Relaxed structures: amorphous SiO2/HfO2 with an oxide layer of 75% Al and 25% Mg

Each slab has the added oxide between SiO2 below and HfO2 above. Learned potentials melted, quenched and relaxed it. DFT then relaxed only its middle, for up to 12 steps.

A slab (Al6Hf24Mg2O107Si24), relaxed in r2SCAN:
163
Lattice="10.5 0 0 0 10.5 0 0 0 28" pbc="T T F"
O 7.487 4.775 5.08
O 4.785 4.361 5.189
O 6.222 2.207 5.352
O 2.153 3.563 5.549
O 9.976 4.324 5.514
O 9.567 6.902 5.545
Si 6.265 3.812 5.638
O 0.274 1.742 5.839
Si 8.825 5.439 5.843
O 1.538 8.068 5.765
O 9.984 9.557 5.934
O 6.051 10.086 5.912
O 8.296 1.01 6.006
Si 0.625 3.317 6.084
Si 3.409 4.463 6.072
O 2.889 5.972 6.094
O 4.306 8.141 6.169
Si 6.728 1.001 6.336
Si 10.488 8.053 6.283
Si 9.77 0.587 6.427
Si 2.859 7.511 6.534
Si 5.507 8.925 6.915
O 6.395 3.799 7.259
O 8.242 5.737 7.33
O 6.797 7.999 7.354
O 0.604 3.731 7.638
O 3.838 4.085 7.606
O 0.049 7.833 7.935
O 9.853 0.628 8.034
O 6.477 1.127 7.964
Si 7.15 6.618 8.147
O 2.609 7.785 8.118
O 4.895 9.647 8.234
Si 5.287 4.387 8.268
O 5.663 5.964 8.335
Si 1.271 8.215 8.922
Si 6.008 0.032 9.046
Si 0.737 3.459 9.279
O 1.231 9.782 9.308
Si 0.094 0.456 9.463
O 7.771 6.944 9.561
O 0.857 1.867 9.665
O 9.702 3.93 9.744
O 7.106 9.638 9.722
O 5.233 3.733 9.776
O 1.921 4.141 10.116
O 5.524 1.061 10.251
O 1.148 7.332 10.266
O 9.585 0.102 10.664
Si 5.932 2.616 10.736
O 7.49 3.003 10.958
Si 8.81 4.015 11.067
Al 8.119 9.79 11.118
Si 7.581 6.889 11.157
Mg 3.329 3.906 11.446
O 8.302 5.474 11.503
O 5.99 6.791 11.516
O 3.372 6.777 11.614
Si 1.795 7.153 11.71
O 8.256 8.18 11.816
O 4.965 2.428 12.036
O 3.876 9.99 12.075
O 7.07 0.248 12.278
Al 5.227 0.575 12.257
O 9.837 3.658 12.299
O 1.022 5.907 12.434
Si 4.736 6.514 12.474
O 1.67 8.541 12.557
O 4.559 4.923 12.858
O 1.872 3.443 12.977
Si 0.549 4.47 12.982
Si 2.649 9.74 13.067
O 1.833 0.683 13.245
O 7.139 5.5 13.945
O 4.803 7.322 13.878
Si 2.099 2.116 13.973
O 5.322 0.41 14.072
Hf 7.362 0.757 14.267
O 6.527 2.749 14.489
O 0.045 4.784 14.522
Hf 5.569 4.417 14.628
O 3.021 9.34 14.626
O 3.513 2.302 14.675
O 8.744 2.065 14.802
O 0.947 2.26 15.098
Hf 8.643 5.526 15.144
O 8.593 9.833 15.106
Mg 10.125 0.868 15.434
O 9.182 7.296 15.755
Hf 4.343 7.588 15.783
Hf 4.662 0.972 15.855
O 0.369 9.529 15.916
O 4.287 5.476 15.972
Si 9.384 8.845 16.119
Al 2.09 9.422 16.124
O 6.701 0.856 16.255
O 7.011 4.868 16.299
Hf 0.6 3.804 16.408
Hf 7.585 2.721 16.504
O 5.144 2.907 16.563
O 4.756 9.51 16.647
O 9.24 4.239 16.727
O 2.487 7.819 16.712
O 2.599 0.446 16.832
O 1.813 5.253 16.993
O 9.399 1.616 17.137
O 5.847 7.355 17.136
Hf 3.637 4.087 17.502
O 1.823 2.845 17.693
O 9.065 9.026 17.743
Al 6.567 5.865 17.752
O 5.66 4.561 18.457
Hf 2.163 6.744 18.524
Hf 8.831 0.564 18.64
O 7.291 2.236 18.572
Hf 5.27 8.935 18.566
Hf 2.33 1.16 18.693
O 4.037 2.381 18.8
O 7.745 6.572 18.819
O 3.862 7.66 18.946
O 0.229 6.998 18.995
Al 9.104 7.636 19.045
O 0.328 0.314 19.143
Al 5.715 2.891 19.052
O 3.276 5.131 19.118
O 7.127 10.014 19.161
O 3.813 10.303 19.163
O 2.014 3.539 20.761
O 5.516 3.536 20.759
O 9.011 3.538 20.758
O 2.018 8.789 20.765
O 5.512 8.787 20.759
O 9.013 8.787 20.761
O 2.014 0.817 20.957
O 5.512 0.815 20.958
O 9.013 0.814 20.955
O 2.014 6.067 20.955
O 5.514 6.064 20.953
O 9.014 6.066 20.956
Hf 0.263 4.954 21.243
Hf 3.764 4.952 21.241
Hf 7.263 4.952 21.242
Hf 0.263 10.204 21.246
Hf 3.763 10.202 21.247
Hf 7.261 10.203 21.243
Hf 2.013 2.29 22.345
Hf 5.513 2.29 22.346
Hf 9.012 2.29 22.343
Hf 2.015 7.538 22.347
Hf 5.514 7.539 22.343
Hf 9.014 7.539 22.346
O 0.26 3.586 22.716
O 3.764 3.585 22.717
O 7.263 3.587 22.719
O 0.263 8.835 22.721
O 3.767 8.834 22.723
O 7.261 8.836 22.718
O 0.263 1.145 22.77
O 3.761 1.143 22.772
O 7.263 1.144 22.768
O 0.265 6.393 22.77
O 3.765 6.391 22.768
O 7.264 6.394 22.767

A slab (Al6Hf24Mg2O107Si24), relaxed in r2SCAN:
163
Lattice="10.5 0 0 0 10.5 0 0 0 28" pbc="T T F"
O 8.751 1.072 5.084
O 0.899 1.515 5.201
O 9.747 3.645 5.291
O 7.981 8.925 5.361
O 6.188 0.344 5.562
O 3.649 1.097 5.616
O 9.071 6.394 5.568
Si 9.928 2.061 5.672
Si 7.746 10.481 5.801
O 7.373 4.471 5.94
Si 8.949 4.845 6.073
Si 2.13 1.106 6.199
Si 8.864 7.868 6.243
O 10.311 8.581 6.322
Si 5.07 1.144 6.414
O 5.533 2.681 6.58
O 1.906 10.106 6.776
Si 6.373 3.944 7.091
O 9.815 1.931 7.301
O 2.064 2.247 7.333
O 8.029 0.079 7.407
O 5.334 5.141 7.432
Si 0.784 9.171 7.459
O 9.45 4.824 7.63
O 8.181 7.773 7.728
O 4.922 0.519 7.914
O 1.421 7.861 8.145
Si 9.256 0.728 8.239
O 7.304 3.575 8.384
O 10.433 10.126 8.471
O 3.167 4.187 8.581
Si 4.35 5.271 8.7
Si 2.384 2.801 8.796
O 3.718 6.763 8.78
Si 8.434 4.669 8.88
Si 2.18 7.065 9.278
Si 8.025 7.627 9.317
O 7.758 6.016 9.447
Si 4.497 0.652 9.478
O 3.161 1.575 9.542
O 8.71 1.183 9.615
O 1.135 3.178 9.731
O 1.213 5.819 9.75
O 6.777 8.475 9.857
O 9.382 4.194 10.134
O 4.44 9.628 10.066
O 5.025 5.054 10.18
O 9.339 8.088 10.173
Si 0.54 4.508 10.425
O 5.479 1.432 10.529
O 2.367 8.087 10.476
Mg 8.791 2.4 10.933
Si 5.578 8.782 10.9
O 5.178 7.335 11.525
Si 5.19 5.696 11.682
Si 9.519 8.158 11.803
Si 1.873 8.606 11.875
O 1.428 10.175 11.899
Si 6.036 1.026 12.001
O 10.322 1.801 11.959
O 0.569 4.515 12.017
O 6.043 9.883 12.053
O 7.459 1.819 12.173
O 6.555 5.147 12.339
O 0.542 7.764 12.264
O 8.488 7.112 12.378
O 9.384 9.726 12.377
Si 0.09 0.316 12.536
O 3.962 5.178 12.661
O 3.17 8.471 12.82
Al 8.056 5.603 13.091
O 5.432 1.745 13.37
Hf 0.337 3.123 13.45
O 8.727 3.901 13.398
O 2.324 3.146 13.564
Al 7.083 2.725 13.695
Si 3.177 4.513 13.939
O 0.318 0.827 14.109
Si 3.375 8.945 14.332
O 3.089 0.016 14.581
O 2.155 5.593 14.588
O 8.577 6.013 14.741
Mg 4.007 1.761 14.861
O 8.101 1.915 14.942
O 6.671 4.015 14.921
O 4.099 3.852 15.1
O 1.992 8.412 15.088
O 4.658 8.35 15.057
O 7.538 8.882 15.185
Hf 8.544 0.032 15.47
O 0.028 3.441 15.471
O 10.054 9.161 15.555
Hf 8.563 4.05 15.734
Al 1.858 6.787 15.774
Hf 1.277 10.322 15.752
Hf 8.686 7.514 16.05
Al 5.465 3.695 16.226
O 5.421 1.915 16.372
O 2.447 1.456 16.58
O 0.35 6.943 16.769
O 10.234 0.899 16.919
O 3.226 6.91 16.938
O 6.791 7.151 17.025
Hf 4.963 8.031 17.004
O 8.673 5.569 17.08
O 7.685 0.107 17.247
Hf 0.867 2.692 17.346
O 7.078 3.631 17.46
O 4.864 4.674 17.629
O 1.82 9.557 17.638
O 4.626 9.749 17.794
O 1.735 4.511 17.864
Hf 6.578 1.647 18.032
O 9.811 3.631 18.111
Al 0.693 8.281 18.061
O 9.621 8.973 18.236
Al 9.267 0.183 18.364
Hf 3.193 0.566 18.397
Hf 6.838 5.624 18.394
Hf 10.222 5.498 18.478
Hf 3.304 5.593 18.477
O 5.024 6.836 18.907
O 8.411 1.568 19.031
O 1.563 1.725 18.977
O 4.805 1.702 18.98
O 1.392 6.929 19.012
O 8.503 6.538 19.117
O 3.195 0.333 20.612
O 6.699 0.332 20.613
O 10.194 0.338 20.614
O 3.193 5.581 20.617
O 6.694 5.583 20.614
O 10.201 5.589 20.619
O 3.196 2.859 20.809
O 6.698 2.859 20.808
O 10.196 2.866 20.805
O 3.196 8.108 20.811
O 6.698 8.109 20.809
O 10.198 8.115 20.808
Hf 1.444 1.748 21.095
Hf 4.946 1.746 21.096
Hf 8.448 1.747 21.098
Hf 1.446 6.996 21.103
Hf 4.946 6.995 21.1
Hf 8.448 6.998 21.099
Hf 3.195 4.331 22.2
Hf 6.697 4.33 22.198
Hf 10.197 4.332 22.2
Hf 3.197 9.582 22.197
Hf 6.698 9.582 22.198
Hf 10.197 9.584 22.198
O 1.445 0.377 22.567
O 4.946 0.374 22.569
O 8.445 0.375 22.573
O 1.444 3.183 22.624
O 4.947 3.182 22.622
O 8.448 3.183 22.626
O 1.447 5.625 22.579
O 4.945 5.624 22.572
O 8.444 5.624 22.57
O 1.447 8.436 22.627
O 4.947 8.434 22.623
O 8.448 8.433 22.625

A slab (Al6Hf24Mg2O107Si24), relaxed in r2SCAN:
163
Lattice="10.5 0 0 0 10.5 0 0 0 29" pbc="T T F"
O 8.5 3.417 5.168
O 6.526 1.433 5.686
Si 7.221 2.867 6.088
O 3.839 0.305 6.256
O 5.876 3.805 6.3
Si 9.366 3.855 6.557
Si 5.399 0.698 6.652
O 9.153 5.465 6.71
O 0.466 3.497 6.777
O 6.089 9.77 6.92
O 1.533 9.385 7.107
Si 2.679 0.043 7.404
O 8.234 2.994 7.44
O 3.312 3.668 7.401
O 7.688 7.738 7.498
O 1.906 1.447 7.636
Si 4.943 3.433 7.611
Si 1.785 3.06 7.703
O 5.182 1.82 7.843
Si 8.811 6.591 7.831
O 10.291 7.312 8.023
Si 6.584 8.789 8.088
Si 1.046 8.331 8.286
O 2.461 7.602 8.729
O 5.242 8.067 8.71
O 3.459 9.999 8.75
O 5.672 4.279 8.791
O 8.081 5.749 9.028
O 7.314 9.8 9.136
O 1.367 3.552 9.199
Si 3.756 8.474 9.281
O 0.505 9.265 9.5
Si 6.916 4.788 9.712
O 9.819 2.422 10.131
O 7.608 3.499 10.371
Si 0.376 3.617 10.44
Si 7.96 10.019 10.638
Si 0.558 9.949 10.911
O 1.53 0.738 10.985
O 7.411 1.02 10.956
Si 8.435 2.281 10.996
O 10.097 4.928 11.043
O 6.224 5.508 11.004
O 3.578 8.509 10.963
O 9.512 10.345 11.036
O 1.477 3.337 11.579
O 7.706 8.704 11.556
O 1.112 8.848 11.932
Si 2.029 1.883 11.997
O 3.627 1.917 12.009
O 5.952 3.189 12.426
Si 2.659 8.571 12.37
O 9.063 2.304 12.521
Si 6.397 4.796 12.468
Si 9.51 5.33 12.538
O 9.575 6.959 12.684
O 7.992 4.843 12.779
Si 8.429 8.167 12.949
Si 4.831 2.211 13.038
O 2.682 7.296 13.343
O 1.167 1.804 13.385
O 2.914 9.876 13.425
O 5.406 0.759 13.5
Si 10.269 2.675 13.538
O 10.349 4.323 13.608
O 5.5 5.403 13.626
O 7.34 7.369 13.792
O 8.936 9.489 13.785
O 4.174 2.941 14.36
Si 6.065 0.358 14.925
Al 8.911 0.402 14.851
Al 4.606 4.633 14.866
O 7.381 1.262 15.05
O 9.845 1.976 14.955
O 0.895 9.053 14.98
Si 2.349 9.771 14.969
Al 2.597 6.998 15.078
O 6.34 9.285 15.276
Al 7.079 7.635 15.442
O 3.276 5.493 15.457
O 3.364 8.61 15.671
O 2.259 0.578 15.928
Mg 3.666 1.973 15.997
O 5.001 0.587 16.136
O 5.558 4.176 16.28
O 8.603 4.261 16.401
O 1.329 6.915 16.443
O 8.584 7.231 16.366
O 9.121 10.154 16.432
Mg 10.174 3.127 16.498
O 5.75 7.149 16.511
Hf 10.296 8.351 16.459
Al 7.088 3.425 16.665
Hf 4.965 9.133 16.993
O 7.329 2.019 17.713
O 3.035 2.379 17.745
O 10.428 1.729 17.935
O 0.202 4.455 17.912
Hf 8.752 5.614 18.018
O 0.497 9.568 17.954
O 6.819 9.73 17.99
Hf 5.412 5.828 18.103
Hf 8.578 0.532 18.212
Hf 1.908 0.736 18.226
O 6.973 4.463 18.197
O 3.51 5.093 18.215
O 3.457 9.86 18.174
Hf 1.689 5.908 18.271
O 10.206 7.052 18.497
O 4.831 7.752 18.803
O 7.264 6.809 18.878
O 2.131 7.531 19.432
Hf 3.513 3.351 19.514
O 5.163 2.209 19.632
Hf 10.498 3.14 19.62
Hf 6.764 8.604 19.608
Hf 6.901 3.058 19.666
Hf 0.353 8.569 19.665
Al 3.538 8.851 19.735
O 8.714 1.949 19.849
O 1.765 2.089 19.823
O 8.784 9.583 19.811
O 8.927 4.642 19.918
O 1.657 4.679 20.023
O 5.273 4.746 20.035
O 1.843 9.951 20.084
O 5.166 9.713 20.192
O 0.015 3.479 21.699
O 3.512 3.472 21.701
O 7.009 3.475 21.704
O 0.013 8.729 21.7
O 3.514 8.723 21.692
O 7.014 8.727 21.696
O 0.015 0.755 21.886
O 3.515 0.75 21.894
O 7.016 0.755 21.889
O 0.012 6.006 21.897
O 3.513 5.997 21.888
O 7.015 6.002 21.891
Hf 1.76 4.887 22.183
Hf 5.263 4.883 22.182
Hf 8.764 4.889 22.184
Hf 1.764 10.137 22.178
Hf 5.265 10.137 22.178
Hf 8.765 10.138 22.179
Hf 0.015 2.222 23.281
Hf 3.514 2.221 23.285
Hf 7.015 2.22 23.284
Hf 0.014 7.476 23.285
Hf 3.515 7.471 23.276
Hf 7.015 7.473 23.279
O 1.763 1.072 23.707
O 5.267 1.074 23.706
O 8.765 1.072 23.707
O 1.76 3.514 23.657
O 5.26 3.516 23.661
O 8.766 3.514 23.655
O 1.766 6.325 23.708
O 5.264 6.324 23.702
O 8.762 6.326 23.713
O 1.766 8.766 23.651
O 5.263 8.765 23.65
O 8.764 8.768 23.652

A slab (Al6Hf24Mg2O107Si24), relaxed in r2SCAN:
163
Lattice="10.5 0 0 0 10.5 0 0 0 28" pbc="T T F"
O 1.021 2.878 5.119
O 8.848 3.365 5.099
O 9.662 0.844 5.249
O 8.934 8.699 5.246
O 3.728 3.622 5.284
O 1.872 5.429 5.305
O 8.555 5.945 5.328
O 5.6 1.878 5.587
Si 10.038 2.383 5.638
O 6.349 4.383 5.58
Si 2.183 3.877 5.714
Si 7.954 4.515 5.845
O 3.03 7.819 5.933
Si 5.149 3.364 6.032
Si 9.135 7.288 6.047
Si 8.817 10.15 5.981
O 4.617 9.996 6.101
O 7.244 10.468 6.098
O 0.26 7.228 6.225
Si 1.817 6.752 6.261
Si 5.798 0.552 6.477
Si 4.233 8.568 6.768
O 5.679 7.827 6.963
O 10.024 2.492 7.266
O 2.139 3.711 7.335
O 8.223 7.359 7.406
O 8.171 4.303 7.46
O 9.385 9.998 7.482
O 4.959 3.397 7.66
O 2.187 6.271 7.772
O 5.723 0.973 8.059
Si 6.803 7.678 8.132
Si 9.48 3.697 8.208
O 0.044 4.913 8.311
O 3.749 8.803 8.282
O 1.15 9.013 8.279
Si 1.66 4.864 8.367
Si 4.658 2.092 8.667
Si 10.202 9.527 8.763
O 3.06 1.644 8.854
O 6.731 9.107 8.995
Si 2.457 8.765 9.214
O 0.38 0.518 9.331
O 6.515 6.837 9.53
O 9.155 2.982 9.629
Si 1.895 0.924 9.831
O 2.223 4.865 9.917
O 9.445 8.706 9.885
O 5.183 2.408 10.142
O 2.312 7.446 10.081
O 2.595 10.017 10.224
Si 6.356 8.287 10.368
O 8.657 0.496 10.895
Si 8.805 2.119 10.958
Si 2.299 6.119 10.992
O 4.877 8.413 10.993
O 1.633 1.778 11.168
Si 8.901 9.424 11.264
Si 5.877 2.064 11.548
O 7.381 2.671 11.514
O 7.441 8.676 11.541
O 5.901 0.503 11.948
O 1.019 6.257 11.968
O 3.618 6.394 11.996
O 9.848 2.481 12.159
Si 3.873 8.02 12.223
O 9.973 9.171 12.398
O 2.408 8.646 12.535
Si 1.371 2.276 12.688
O 5.013 2.869 12.672
O 1.624 3.838 12.793
Al 0.734 8.23 13.158
O 2.783 1.436 13.346
Al 0.688 5.214 13.385
Al 5.877 10.072 13.407
O 4.651 8.786 13.491
Si 4.152 2.217 13.867
Al 9.355 2.788 13.855
O 0.468 1.871 14.129
O 9.625 4.494 14.066
O 10.479 6.902 14.07
Mg 2.931 9.992 14.082
O 5.046 0.939 14.464
O 1.236 9.22 14.616
O 7.997 2.172 14.724
O 7.086 9.883 14.661
O 3.781 3.334 14.928
O 1.34 5.1 15.167
Hf 6.896 0.957 15.729
Hf 9.925 5.843 15.685
Al 0.956 1.415 15.768
Hf 3.146 4.907 15.962
O 2.572 0.819 16.177
O 3.236 6.887 16.247
Al 0.577 9.072 16.174
O 8.046 5.472 16.432
O 10.363 0.16 16.455
Mg 6.296 6.365 16.539
O 5.119 4.889 16.718
O 10.052 7.707 16.686
O 0.292 2.607 16.864
O 5.312 0.981 17.252
O 5.449 7.981 17.356
O 7.982 1.099 17.546
O 10.307 4.979 17.542
O 1.636 8.996 17.616
O 2.8 4.197 17.791
Hf 3.273 0.872 18.043
Hf 3.251 7.734 17.988
Hf 9.928 0.996 18.266
Hf 8.349 4.731 18.317
Hf 0.978 3.68 18.472
O 6.797 3.322 18.623
Hf 5.017 4.45 18.625
O 6.746 5.945 18.65
O 1.552 1.682 18.725
Hf 0.123 7.789 18.7
O 1.72 6.701 18.815
Hf 6.375 1.245 18.88
O 4.31 2.483 19.139
O 9.479 2.901 19.137
Hf 6.347 7.96 19.051
O 3.839 9.689 19.054
O 9.722 9.683 19.127
O 4.289 6.343 19.224
O 9.186 6.417 19.241
O 6.877 9.812 19.2
O 0.152 0.994 20.816
O 5.405 0.997 20.835
O 0.152 4.489 20.82
O 5.403 4.496 20.835
O 0.153 7.995 20.818
O 5.405 7.991 20.834
O 2.877 0.993 21.023
O 8.124 0.99 21.019
O 2.878 4.49 21.025
O 8.123 4.492 21.013
O 2.879 7.995 21.024
O 8.124 7.99 21.01
Hf 3.995 2.741 21.321
Hf 9.241 2.742 21.298
Hf 3.996 6.243 21.318
Hf 9.243 6.241 21.298
Hf 3.993 9.744 21.317
Hf 9.241 9.741 21.297
Hf 1.4 0.991 22.406
Hf 6.66 0.989 22.417
Hf 1.404 4.488 22.408
Hf 6.66 4.491 22.414
Hf 1.404 7.992 22.405
Hf 6.662 7.988 22.413
O 0.11 2.741 22.773
O 2.552 2.739 22.842
O 5.365 2.745 22.794
O 7.808 2.742 22.831
O 0.111 6.242 22.772
O 2.55 6.241 22.834
O 5.364 6.243 22.794
O 7.809 6.241 22.829
O 0.108 9.747 22.771
O 2.549 9.742 22.838
O 5.364 9.744 22.789
O 7.808 9.735 22.831

A slab (Al6Hf24Mg2O107Si24), relaxed in r2SCAN:
163
Lattice="10.5 0 0 0 10.5 0 0 0 28" pbc="T T F"
O 0.058 4.29 5.012
O 0.013 8.662 5.004
O 9.067 2.102 5.12
O 8.322 10.027 5.082
O 1.52 6.485 5.254
O 8.272 7.332 5.277
O 2.578 8.879 5.343
O 6.614 1.457 5.401
O 2.605 4.09 5.377
O 8.034 4.657 5.474
Si 9.26 3.594 5.681
Si 1.286 8.006 5.732
Si 9.034 8.709 5.653
Si 8.101 0.973 5.756
Si 1.323 4.971 5.751
O 4.821 10.1 5.767
O 4.25 2.17 5.861
O 4.728 7.453 5.898
O 4.949 4.838 6.199
Si 3.943 8.838 6.194
Si 5.319 1.043 6.257
Si 3.852 3.66 6.289
Si 8.076 6.075 6.281
Si 5.199 6.271 6.904
O 6.773 6.34 7.165
O 9.481 3.463 7.298
O 1.049 8.034 7.344
O 9.126 8.83 7.278
O 8.233 0.871 7.379
O 1.112 4.947 7.379
O 9.29 6.03 7.362
O 5.707 0.946 7.847
O 3.523 3.583 7.849
O 3.565 8.89 7.773
Si 10.117 4.784 8.002
Si 10.39 8.672 8.28
O 4.507 6.543 8.351
Si 7.152 0.854 8.598
O 1.491 1.993 8.626
O 0.477 10.047 8.906
Si 4.053 7.976 9.013
Si 2.718 2.987 9.086
O 9.907 7.718 9.487
O 7.407 10.045 9.491
Si 0.709 0.964 9.613
O 9.927 4.646 9.57
O 7.282 2.06 9.689
O 5.404 8.495 9.713
O 9.79 1.636 9.906
O 2.209 4.237 9.987
O 7.295 5.295 10.048
O 3.624 2.114 10.175
O 2.985 7.819 10.203
Si 8.71 4.973 10.604
Si 6.591 9.172 10.602
Si 8.499 2.013 10.739
Mg 5.827 6.17 10.902
Si 9.171 7.674 10.931
O 7.546 7.859 10.885
O 1.544 0.892 11.025
O 4.583 4.748 11.206
Si 3.032 4.679 11.325
Si 2.873 1.68 11.546
O 8.599 3.523 11.468
O 9.327 6.162 11.547
Si 3.131 7.49 11.835
O 9.811 8.841 11.813
O 2.396 6.016 11.96
O 6.242 9.848 11.97
O 8.468 1.221 12.141
O 2.555 3.262 12.32
O 4.692 7.45 12.262
O 2.227 8.537 12.672
O 3.571 0.956 12.757
O 0.15 2.641 12.941
Al 0.549 8.676 13.019
Al 8.96 2.885 13.204
Mg 5.712 8.773 13.515
Al 8.736 0.233 13.615
Si 1.416 3.264 13.641
O 10.375 7.37 14.013
O 10.488 10.163 13.96
O 1.238 4.767 14.127
O 8.641 4.284 14.207
O 7.949 9.404 14.442
O 8.485 1.75 14.501
Hf 3.568 0.743 14.768
O 1.937 2.288 14.838
O 5.175 10.164 14.906
Hf 10.056 5.469 14.959
Al 9.089 8.188 14.957
O 5.961 7.809 15.294
O 8.396 6.722 15.491
Al 0.485 10.277 15.664
O 6.187 3.928 15.768
O 2.234 10.225 15.908
Hf 7.994 2.926 16.131
O 4.173 1.867 16.203
O 10.239 8.774 16.204
O 10.137 3.699 16.259
Hf 6.466 6.135 16.258
Hf 6.345 9.513 16.514
O 10.304 1.006 16.696
O 7.306 0.971 16.752
O 0.555 6.011 16.809
Hf 1.313 2.441 17
Hf 4.691 3.558 17.042
O 4.478 5.685 16.952
O 2.651 3.987 17.102
O 7.966 4.928 17.113
O 2.334 8.008 17.426
Hf 2.538 5.938 17.583
O 6.456 7.304 17.81
O 8.043 9.242 17.768
Hf 0.309 7.939 17.925
O 4.96 9.868 17.946
Hf 3.009 9.872 18.046
O 8.645 2.729 18.088
Hf 9.592 4.672 18.118
Hf 8.759 0.664 18.24
O 2.24 1.167 18.221
O 5.581 3.258 18.729
O 0.71 3.416 18.686
O 9.329 6.827 18.736
Al 7.798 7.739 18.777
O 0.041 9.725 18.753
O 1.418 6.373 19.197
O 7.373 0.689 19.849
O 2.473 9.322 19.962
O 9.854 1.298 20.077
O 9.602 4.614 20.224
O 7.32 5.659 20.283
O 7.492 8.49 20.339
O 3.903 4.873 20.399
O 4.808 8.247 20.48
Hf 0.411 3.042 20.645
Hf 5.395 3.355 20.666
Hf 5.837 10.093 20.748
Hf 0.697 10.197 20.68
O 4.7 1.433 20.82
Hf 0.303 6.304 20.902
O 10.345 8.273 21.016
O 1.724 1.593 21.172
Hf 5.975 6.777 21.427
Hf 8.394 1.278 21.59
O 7.028 2.773 21.712
O 1.339 4.499 21.651
Hf 8.183 4.586 21.808
Hf 3.183 8.413 21.883
Hf 8.568 8.557 22.049
O 5.905 4.849 22.114
O 1.886 6.827 22.109
O 9.491 2.966 22.233
Hf 3.193 5.086 22.214
O 9.715 10.329 22.201
Hf 3.31 1.183 22.253
O 9.266 6.246 22.294
O 7.217 10.235 22.256
O 1.988 9.975 22.413
O 4.501 9.994 22.374
O 4.271 6.799 22.647
O 3.64 3.134 22.728
O 7.034 7.534 22.82

A slab (Al6Hf24Mg2O107Si24), relaxed in r2SCAN:
163
Lattice="10.5 0 0 0 10.5 0 0 0 28" pbc="T T F"
O 4.976 3.59 5.127
O 7.311 4.863 5.178
O 5.118 6.359 5.187
O 6.064 8.851 5.239
O 5.819 0.955 5.328
O 8.697 2.614 5.433
O 8.28 0.032 5.459
O 0.345 1.408 5.505
O 3.318 1.573 5.605
Si 5.746 4.946 5.643
O 3.46 8.271 5.842
Si 4.845 2.131 5.879
O 9.864 5.05 5.936
Si 5.002 7.804 5.917
Si 6.719 10.214 5.864
Si 9.296 1.217 6.009
Si 8.514 4.124 5.99
Si 1.825 1.175 6.183
O 1.703 10.051 6.189
O 1.164 7.209 6.394
Si 2.095 8.552 6.669
Si 0.31 5.913 6.968
O 5.679 4.941 7.276
O 5.481 2.404 7.389
O 1.847 2.175 7.471
O 7.958 3.794 7.487
O 5.318 7.782 7.517
O 6.62 9.999 7.501
O 9.252 0.925 7.638
O 1.253 4.799 7.7
Si 6.4 3.652 7.96
O 9.771 6.56 7.993
O 2.117 8.838 8.267
Si 1.799 3.466 8.449
Si 5.643 9.071 8.45
O 8.858 8.914 8.667
O 4.357 10.012 8.768
Si 8.986 0.008 8.982
O 3.277 3.848 9.025
Si 9.553 7.543 9.267
Si 2.856 9.804 9.358
O 5.983 3.786 9.513
O 2.349 0.819 9.634
O 0.822 2.966 9.64
O 10.341 0.369 9.803
O 6.045 8.283 9.809
Si 4.501 4.315 9.986
O 7.794 0.22 10.099
O 4.497 5.949 10.106
Si 0.967 1.451 10.191
O 8.666 6.607 10.22
O 0.299 7.967 10.221
Si 5.417 7.122 10.786
O 2.576 9.078 10.768
O 4.299 3.595 11.427
Si 1.227 8.444 11.457
O 6.585 6.351 11.567
Si 8.092 6.933 11.698
Si 7.781 10.153 11.668
O 0.881 1.58 11.805
O 8.192 8.571 11.818
O 4.687 7.894 11.978
O 8.921 0.538 12.439
O 1.771 7.266 12.397
O 0.555 9.554 12.447
O 6.355 10.265 12.395
Si 10.497 0.544 12.761
Si 3.754 3.401 12.906
O 8.648 6.192 12.965
Al 3.381 7.454 12.979
O 2.252 4.002 13.069
O 3.318 1.888 13.585
Al 1.611 2.511 13.947
O 4.896 3.646 14.045
O 3.669 6.074 13.984
O 3.643 8.829 14.067
Hf 5.76 9.392 14.086
O 0.352 1.298 14.152
O 0.223 5.059 14.187
Mg 5.455 5.626 14.699
Hf 8.911 5.487 14.816
Hf 1.94 5.433 14.86
Al 4.544 2.098 14.967
O 7.475 9.888 14.978
O 5.226 0.516 15.144
O 6.17 7.55 15.166
O 7.096 4.672 15.319
O 1.912 3.394 15.482
Si 2.859 8.903 15.497
O 2.087 10.303 15.497
O 9.181 7.21 15.558
O 1.84 7.609 15.702
Al 8.263 8.608 15.803
Mg 6.684 0.43 16.601
O 4.678 2.697 16.623
O 4.108 8.77 16.571
O 9.759 4.74 16.705
O 4.869 5.666 16.747
O 9.592 9.56 16.66
Hf 0.736 0.285 16.883
O 10.143 2.032 16.912
O 7.336 2.236 16.859
O 1.788 5.554 17.003
Al 6.027 7.208 17.069
Hf 6.44 4.012 17.156
Hf 1.016 3.544 17.34
O 7.267 8.568 17.336
Al 1.249 7.375 17.523
O 2.087 1.618 17.666
O 7.26 6 17.655
O 1.684 9.195 17.839
Hf 8.74 2.073 18.378
Hf 3.832 2.183 18.408
Hf 9.011 5.446 18.388
Hf 3.632 5.531 18.386
O 7.62 0.367 18.543
Hf 3.611 8.962 18.498
Hf 8.805 9.314 18.515
O 10.174 7.279 18.577
O 2.578 3.835 18.662
O 7.781 3.823 18.73
O 5.074 7.415 18.737
O 4.605 0.299 18.771
O 2.531 7.165 18.773
O 10.224 0.305 18.895
O 5.092 3.886 18.881
O 10.311 3.792 18.983
O 3.883 5.565 20.549
O 9.13 5.57 20.549
O 3.88 9.082 20.546
O 9.129 9.081 20.545
O 3.88 2.073 20.554
O 9.131 2.068 20.553
O 6.406 2.067 20.743
O 1.153 5.568 20.746
O 6.404 5.563 20.75
O 1.153 9.072 20.742
O 6.403 9.067 20.746
O 1.156 2.071 20.752
Hf 0.037 0.321 21.037
Hf 5.287 0.318 21.035
Hf 0.039 3.817 21.041
Hf 5.288 3.814 21.04
Hf 0.04 7.32 21.033
Hf 5.293 7.316 21.036
Hf 2.624 2.069 22.14
Hf 7.871 2.065 22.135
Hf 2.625 5.568 22.131
Hf 7.876 5.564 22.134
Hf 2.624 9.072 22.13
Hf 7.876 9.069 22.131
O 3.913 0.321 22.508
O 9.162 0.317 22.51
O 3.915 3.819 22.512
O 9.163 3.819 22.509
O 3.917 7.321 22.501
O 9.167 7.322 22.502
O 1.471 0.318 22.564
O 6.72 0.318 22.561
O 1.475 3.822 22.566
O 6.723 3.813 22.565
O 1.478 7.32 22.555
O 6.729 7.316 22.561
